Relaxed structures: P63/mmc ScTe(10-11) on P-6m2 WC(10-10)

1 cell of ScTe(10-11) on 7 of WC(10-10), with [1-210] along [1-213]; the film is strained by +0.8% and −2.2% in the plane and +0.8% along its normal. The learned potential PET-MAD placed the film on the substrate, for up to three pairs of terminations. DFT then relaxed up to 6 Å on each side of the interface, with the rest of the substrate held and the rest of the film rigid, and the same atoms of each slab alone.

The interface (35 C, 16 Sc, 16 Te and 35 W atoms), relaxed in r2SCAN+rVV10:
102
Lattice="2.8329 2.9049 0 -11.3315 8.7147 0 0 0 40.32" pbc="T T F"
W -2.835 2.905 7.41
W -0.002 2.905 7.41
W 2.83 2.904 7.41
W -5.668 5.809 7.41
W -2.835 5.809 7.41
W -8.501 8.714 7.41
W -5.668 8.714 7.41
C -1.42 1.452 8.136
C 1.413 1.452 8.136
C -4.253 4.357 8.136
C -1.42 4.357 8.136
C -7.086 7.262 8.136
C -4.253 7.262 8.136
C -7.086 10.167 8.136
W -0.002 1.452 9.841
W -2.834 4.357 9.841
W -0.002 4.357 9.841
W -8.5 7.262 9.841
W -5.667 7.262 9.841
W -2.834 7.262 9.841
W -8.5 10.167 9.841
C -1.422 2.905 10.697
C 1.411 2.905 10.697
C -7.087 5.81 10.697
C -4.254 5.81 10.697
C -1.421 5.81 10.697
C -9.92 8.715 10.697
C -7.087 8.715 10.697
W 0 0 12.371
W -2.833 2.905 12.371
W 0 2.905 12.371
W -5.666 5.81 12.371
W -2.833 5.81 12.371
W -8.499 8.715 12.371
W -5.666 8.715 12.371
C -1.416 1.452 13.21
C 1.416 1.452 13.21
C -4.249 4.357 13.21
C -1.416 4.357 13.21
C -7.082 7.262 13.21
C -4.249 7.262 13.21
C -7.082 10.167 13.21
W -0.01 1.451 14.884
W -5.655 4.361 14.897
W -2.833 4.355 14.913
W -0.01 4.358 14.898
W -8.493 7.269 14.87
W -5.654 7.274 14.879
W -8.504 10.171 14.871
C -1.435 2.9 15.744
C 1.401 2.9 15.717
C -7.064 5.826 15.707
C -4.229 5.808 15.74
C -9.923 8.718 15.706
C -7.069 8.728 15.694
C -1.418 5.81 15.776
W -8.52 8.765 17.344
W -0.007 2.898 17.401
W 2.82 2.899 17.398
W -5.639 5.824 17.379
W -5.653 8.753 17.369
W -2.842 2.87 17.47
W -2.833 5.82 17.479
C -1.436 1.434 18.136
C -7.051 7.321 18.051
C -4.195 7.32 18.086
C -7.075 10.194 18.093
C 1.333 1.392 18.17
C -1.448 4.287 18.278
C -4.304 4.388 18.366
Sc -0.586 1.845 20.052
Sc -2.815 4.347 20.097
Sc -3.462 7.62 20.101
Te -6.461 7.768 20.107
Sc -9.432 7.97 20.067
Te -9.21 10.742 21.155
Te -0.361 4.781 21.902
Te -4.361 5.824 22.367
Te -8.404 7.088 22.955
Sc -8.352 9.976 23.714
Sc -1.956 6.309 23.976
Te 0.21 1.183 24.261
Sc -5.914 7.452 24.41
Sc 0.366 3.923 25.014
Te -2.469 3.913 25.734
Te -6.406 5.056 25.992
Te -7.511 9.104 26.249
Sc -10.344 9.091 26.965
Sc -4.085 5.57 27.582
Te 1.026 3.24 27.657
Sc -7.949 6.667 27.879
Sc -1.64 3.069 28.717
Te -1.701 6.036 29.158
Te -5.552 7.115 29.455
Te -9.576 8.349 29.789
Sc 1.709 2.583 30.246
Sc -6.119 4.783 31.237
Sc -7.021 8.65 31.25
Te -0.845 2.292 31.51
Sc -0.897 5.235 31.697
Te -3.626 5.126 32.711
Te -7.733 6.488 32.958

The strained slab of P63/mmc ScTe(10-11) alone (16 Sc and 16 Te atoms), relaxed in r2SCAN+rVV10:
32
Lattice="2.8329 2.9049 0 -11.3315 8.7147 0 0 0 26.88" pbc="T T F"
Te -6.176 7.982 6.641
Sc -8.93 7.89 7.617
Te -9.006 10.852 7.765
Sc -2.949 4.587 8.099
Sc -6.496 5.4 8.129
Sc -0.256 1.865 8.999
Te -0.348 4.856 9.48
Te -4.358 6.108 9.926
Te -8.146 7.1 10.16
Sc -8.212 10.065 10.586
Sc -1.901 6.5 11.367
Te 0.436 1.204 11.602
Sc -5.809 7.61 11.838
Sc 0.481 4.073 12.328
Te -2.355 4.064 13.048
Te -6.291 5.207 13.305
Te -7.396 9.254 13.563
Sc -10.23 9.242 14.279
Sc -3.97 5.72 14.895
Te 1.141 3.39 14.971
Sc -7.835 6.817 15.193
Sc -1.525 3.219 16.031
Te -1.586 6.186 16.471
Te -5.437 7.266 16.768
Te -9.461 8.5 17.103
Sc 1.824 2.734 17.56
Sc -6.004 4.933 18.551
Sc -6.907 8.8 18.564
Te -0.73 2.442 18.824
Sc -0.783 5.385 19.01
Te -3.512 5.277 20.024
Te -7.618 6.638 20.271
